Relaxed surfaces of RuP4 (P21/c)

Miller indices refer to the conventional cell with roughly a = 4.7 Å, b = 9.4 Å, c = 7.2 Å, beta = 101.0°. A slab's termination, or an adsorbate's site, needn't be the most stable one. Unless it was free, the lattice is the bulk crystal's, which may come from another functional.

A (121) slab (64 P and 16 Ru atoms), relaxed in r2SCAN:
80
Lattice="9.3218 0 0 -3.1193 11.8225 0 0 0 24.2508" pbc="T T F"
P 5.095 0.504 7.212
P 0.303 3.58 7.228
P -1.597 6.493 7.333
P 6.375 9.415 7.259
P 1.829 0.487 7.407
P 2.866 9.21 7.443
P 4.293 6.176 7.738
P 6.377 3.218 7.793
Ru 7.196 1.057 8.01
Ru 2.269 7.063 8.01
Ru 4.241 3.962 8.074
P 4.601 10.515 8.085
P 3.538 1.702 8.152
P 1.923 4.67 8.214
Ru -0.857 10.079 8.203
P 5.974 7.479 8.324
P -0.085 7.78 8.302
P 1.428 10.566 8.295
P 0.194 1.635 8.406
P 8.007 4.567 8.439
P 6.625 1.316 10.109
P 3.031 7.148 10.103
P 1.241 4.07 10.246
P 4.529 4.21 10.247
P 4.82 10.023 10.247
P 3.231 1.068 10.284
P -1.313 10.053 10.332
P -0.34 7.046 10.413
Ru 5.266 7.717 10.598
Ru 0.873 10.624 10.588
Ru 0.959 1.776 10.744
Ru -0.901 4.846 10.719
P 8.121 2.505 11.148
P 6.141 5.504 11.072
P 1.401 8.33 11.054
P -2.821 11.386 11.06
P 4.819 2.266 11.249
P 2.746 5.216 11.314
P -1.906 8.248 11.337
P 3.199 11.191 11.253
P 4.989 7.939 12.914
P 0.337 10.97 12.937
P 1.383 2.098 13.001
P -0.116 4.996 12.998
P 7.404 1.859 13.103
P 5.905 4.801 13.191
P 1.683 7.857 13.196
P 6.264 10.683 13.179
Ru 5.244 2.588 13.507
Ru 3.985 11.34 13.532
Ru 2.21 5.562 13.663
Ru -2.182 8.469 13.653
P 3.424 9.141 13.838
P 4.396 6.133 13.919
P 1.673 0.154 14.003
P 4.962 0.294 14.005
P 2.971 3.296 13.967
P 7.585 6.164 14.004
P -0.422 3.048 14.142
P 0.052 9.039 14.148
P 6.009 2.73 15.844
P 4.399 11.62 15.812
P 3.168 8.407 15.949
P 6.431 8.708 15.926
P 1.656 5.621 15.956
Ru 3.94 6.108 16.048
P 1.16 11.517 16.037
P 2.665 2.662 16.099
Ru 1.962 0.402 16.176
Ru 8.328 3.308 16.241
P 7.804 5.672 16.166
Ru 0.814 9.123 16.241
P -0.175 1.147 16.457
P -1.209 10.011 16.513
P 4.374 3.878 16.844
P 0.217 6.976 16.808
P 4.68 9.693 16.918
P 5.899 0.784 17.023
P 1.108 3.86 17.039
P 6.03 6.771 16.992

A (010) slab (32 P and 8 Ru atoms), relaxed in r2SCAN:
40
Lattice="4.7452 0 0 -1.3473 7.0554 0 0 0 32.4897" pbc="T T F"
P 1.417 1.487 7.347
P 3.176 6.936 7.406
Ru -0.582 5.021 8.201
P 0.689 3.091 8.688
P 3.048 0.787 8.804
P 2.653 3.89 9.498
P 0.42 6.245 9.737
Ru 3.932 2.227 10.399
P 1.726 5.062 11.114
P 0.622 0.407 11.207
P -0.042 3.921 11.906
P 2.384 1.587 11.995
Ru 3.298 5.705 12.702
P 3.326 0.392 13.532
P 1.037 2.766 13.454
P 2.343 4.325 14.348
P 0.056 6.697 14.256
Ru 0.091 1.374 15.091
P 0.996 5.514 15.801
P 3.431 3.166 15.89
P 2.757 6.694 16.599
P 1.67 1.987 16.689
Ru -0.583 4.902 17.399
P 3.016 0.797 18.141
P 0.73 3.169 18.233
P 2.653 3.92 18.958
P 0.364 6.294 19.036
Ru 3.971 2.178 19.788
P 1.711 5.115 20.494
P 0.632 0.393 20.584
P -0.052 3.934 21.283
P 2.4 1.534 21.375
Ru 3.258 5.755 22.09
P 1.094 2.717 22.753
P 3.326 0.362 22.992
P 2.374 4.315 23.685
P 0.015 6.618 23.802
Ru 0.092 1.493 24.289
P 3.85 3.408 25.083
P 0.743 5.014 25.143

A (120) slab (64 P and 16 Ru atoms), relaxed in r2SCAN:
80
Lattice="7.1829 0 0 1.7801 13.2315 0 0 0 27.4738" pbc="T T F"
P 2.297 0.555 7.252
P 3.041 6.68 7.578
P 3.734 2.14 7.676
P 4.319 8.504 7.82
Ru 3.296 4.412 7.908
P 8.302 9.279 8.187
P 4.952 11.92 8.164
Ru 3.082 10.565 8.366
P 7.104 2.651 8.561
P 8.778 12.295 8.718
P 1.087 0.842 9.134
P 1.312 4.295 9.117
P 1.639 7.386 9.052
P 4.856 4.781 9.49
P 4.255 1.27 9.63
Ru 6.931 6.104 9.633
P 5.56 8.08 9.597
Ru 6.675 12.194 9.734
P 6.982 9.852 9.803
P 5.659 2.821 10.292
P 3.403 10.482 10.529
P 2.104 3.428 11.017
Ru 2.361 1.136 11.071
P 4.763 12.083 11.121
P 3.453 5.263 11.181
P 4.226 8.521 11.319
Ru 2.082 7.205 11.4
P 7.431 5.895 11.758
P 7.768 9.044 11.779
P 7.892 12.487 11.806
P 0.29 0.954 12.279
P 1.959 10.717 12.305
Ru 5.89 2.751 12.623
P 0.702 3.962 12.59
P 3.903 1.442 12.838
P 4.67 4.761 12.95
P 5.156 11.14 13.064
Ru 5.776 8.843 13.156
P 6.06 6.548 13.279
P 6.513 12.72 13.679
P 2.45 7.175 13.795
P 1.123 0.116 14.195
Ru 3.187 11.052 14.318
P 3.807 8.756 14.41
P 2.513 1.904 14.524
P 3.28 5.222 14.636
P 6.481 2.702 14.884
Ru 1.293 3.913 14.851
P 6.892 5.71 15.195
P 7.004 9.179 15.169
P 6.935 0.769 15.716
P 1.071 7.409 15.668
P 8.378 10.852 15.695
Ru 6.881 12.691 16.074
P 4.737 11.375 16.154
P 3.73 1.401 16.293
Ru 4.822 5.528 16.403
P 4.2 7.813 16.353
P 5.078 3.236 16.457
P 5.56 9.413 16.945
P 1.524 3.843 17.182
Ru 2.288 7.701 17.74
P 1.981 10.043 17.671
Ru 0.252 0.56 17.841
P 2.927 5.394 17.844
P 3.403 11.816 17.877
P 2.327 1.883 17.984
P 6.096 5.822 18.34
P 5.871 2.369 18.357
P 7.324 12.51 18.422
P 7.368 7.601 18.756
P 7.262 4.013 18.913
Ru 5.881 9.33 19.108
P 4.011 7.976 19.31
P 7.844 10.616 19.286
Ru 3.887 2.252 19.566
P 4.644 11.392 19.653
P 3.449 4.525 19.797
P 5.922 13.216 19.896
P 4.886 6.109 20.221

A (111) slab (64 P and 16 Ru atoms), relaxed in r2SCAN with the first 28 atoms held:
80
Lattice="9.3218 0 0 3.1013 10.0536 0 0 0 27.7176" pbc="T T F"
P 2.714 2.877 11.629
Ru 8.358 3.617 11.695
P 4.494 4.323 11.926
P 10.53 4.342 12.127
P 7.604 0.137 12.247
P 7.42 10.042 12.384
Ru 2.147 0.817 12.547
P 9.193 1.603 12.732
P 5.824 1.412 12.991
P 3.498 7.359 13.054
P 9.45 7.168 13.314
Ru 7.175 7.954 13.499
P 5.004 8.782 13.662
P 11.04 8.634 13.799
P 8.114 4.428 13.919
P 4.828 4.447 14.12
Ru 10.285 5.154 14.35
P 6.608 5.893 14.416
P 2.982 1.625 14.663
P 3.239 5.863 14.737
P 8.934 1.594 14.984
Ru 5.257 2.334 15.05
P 1.392 3.04 15.28
P 7.428 3.059 15.481
P 7.604 8.907 15.602
P 4.318 8.759 15.739
Ru 11.469 9.587 15.902
P 6.092 0.32 16.087
P 5.101 7.265 7.143
P 11.19 7.102 7.217
P 3.441 8.609 7.648
Ru 7.355 7.613 7.813
P 9.444 4.254 7.97
P 5.943 4.186 8.194
P 9.547 8.046 8.228
P 7.698 5.528 8.543
P 4.501 5.759 8.594
Ru 2.194 5.154 8.652
P 1.496 1.527 8.832
P 7.359 1.312 9.238
Ru 5.349 2.276 9.325
P 3.003 3.033 9.418
P 9.042 2.709 9.564
P 6.643 8.656 9.636
P 3.25 8.514 9.886
Ru 10.292 9.272 10.134
P 4.999 0.067 10.274
P 4.84 9.977 10.389
P 7.929 5.715 10.749
P 1.849 5.788 10.695
Ru 4.011 6.44 10.879
P 9.634 7.222 11.104
P 6.122 2.938 11.325
P 6.332 7.152 11.346
P 2.723 0.131 16.353
P 9.714 6.102 16.382
P 6.334 5.845 16.672
Ru 4.079 6.635 16.787
P 11.27 7.525 16.929
P 7.94 7.347 17.137
P 4.99 3.104 17.348
P 1.703 3.158 17.492
P 3.425 4.609 17.731
Ru 7.149 3.873 17.828
P 9.186 0.368 18.039
P 9.424 4.678 18.106
P 5.851 0.315 18.348
Ru 2.23 0.986 18.295
P 7.571 1.661 18.841
P 4.32 1.744 18.898
P 4.556 7.584 18.881
P 10.652 7.728 18.982
Ru 8.393 8.119 19.163
P 6.152 9.06 19.291
P 6.536 5.041 19.672
P 2.973 8.941 19.754
P 2.913 4.778 19.901
Ru 10.108 5.84 19.935
P 4.681 6.001 20.486
P 7.917 6.342 20.644
